Relaxed point defects in ZrHf3O8 (I-42m)

Each is one defect in a periodic cell, named by the atoms that it adds and removes. Nearby atoms may have rearranged, and its site needn't be the most stable one. Unless it was free, the lattice is the bulk crystal's, which may come from another functional.

One O vacancy (Hf24O63Zr8), relaxed in r2SCAN:
95
Lattice="-10.134 0 0 0 -10.134 0 15.2009 15.2009 10.4181" pbc="T T T"
Hf -7.669 -7.669 0.069
Zr 0.062 0.062 0.06
O -1.26 -6.358 1.039
O -6.335 -6.335 1.006
O -3.786 -3.786 1.02
O 1.281 -3.797 1.025
O -6.358 -1.26 1.039
O -1.286 -1.286 1.024
O -3.797 1.281 1.025
O 1.309 -6.415 1.582
O -3.801 -6.327 1.581
O -6.327 -3.801 1.581
O -1.253 -3.816 1.582
O -3.816 -1.253 1.582
O 1.223 -1.192 1.585
O -1.192 1.223 1.585
O -6.415 1.309 1.582
Hf 2.543 -5.07 2.593
Hf -2.551 -5.049 2.586
Hf -5.049 -2.551 2.586
Hf -0.013 -2.529 2.593
Hf -2.529 -0.013 2.593
Hf 2.564 -0.034 2.629
Hf -5.07 2.543 2.593
Hf -0.034 2.564 2.629
O 1.279 1.279 3.52
O -3.794 -3.794 3.645
O 1.274 -3.79 3.606
O 3.84 -1.306 3.64
O -1.229 -1.229 3.623
O -3.79 1.274 3.606
O -1.306 3.84 3.64
O 3.762 3.762 3.611
O -1.241 -3.763 4.183
O 3.796 -3.849 4.18
O -3.763 -1.241 4.183
O 1.301 -1.243 4.183
O 3.806 1.226 4.18
O -1.243 1.301 4.183
O -3.849 3.796 4.18
O 1.226 3.806 4.18
Hf -0.006 -0.006 5.189
Hf 5.075 -0.012 5.213
Zr 2.534 2.534 5.181
Zr 7.589 2.541 5.207
Hf -0.012 5.075 5.213
Hf 5.065 5.065 5.23
Zr 2.541 7.589 5.207
Zr 7.603 7.603 5.225
O 1.26 1.26 6.186
O 6.325 1.262 6.229
O 3.798 3.798 6.218
O 8.851 3.826 6.245
O 1.262 6.325 6.229
O 3.826 8.851 6.245
O 8.879 8.879 6.223
O 6.328 6.328 6.274
O 3.803 1.254 6.786
O 8.863 1.278 6.786
O 1.254 3.803 6.786
O 6.32 3.809 6.803
O 3.809 6.32 6.803
O 8.86 6.344 6.806
O 1.278 8.863 6.786
O 6.344 8.86 6.806
Hf 5.056 2.526 7.813
Hf 10.125 2.539 7.81
Hf 2.526 5.056 7.813
Hf 7.592 5.073 7.824
Hf 5.073 7.592 7.824
Hf 10.138 7.612 7.817
Hf 2.539 10.125 7.81
Hf 7.612 10.138 7.817
O 3.728 3.728 8.8
O 8.859 3.825 8.838
O 11.402 6.336 8.833
O 3.825 8.859 8.838
O 8.956 8.956 8.794
O 6.336 11.402 8.833
O 11.405 11.405 8.796
O 6.337 6.337 8.92
O 6.318 3.792 9.394
O 11.373 3.795 9.393
O 3.792 6.318 9.394
O 8.866 6.38 9.399
O 6.38 8.866 9.399
O 11.452 8.871 9.391
O 3.795 11.373 9.393
O 8.871 11.452 9.391
Zr 10.121 5.075 10.406
Hf 12.678 7.594 10.403
Zr 5.075 10.121 10.406
Zr 10.122 10.122 10.4
Hf 7.594 12.678 10.403
Hf 12.682 12.682 10.391
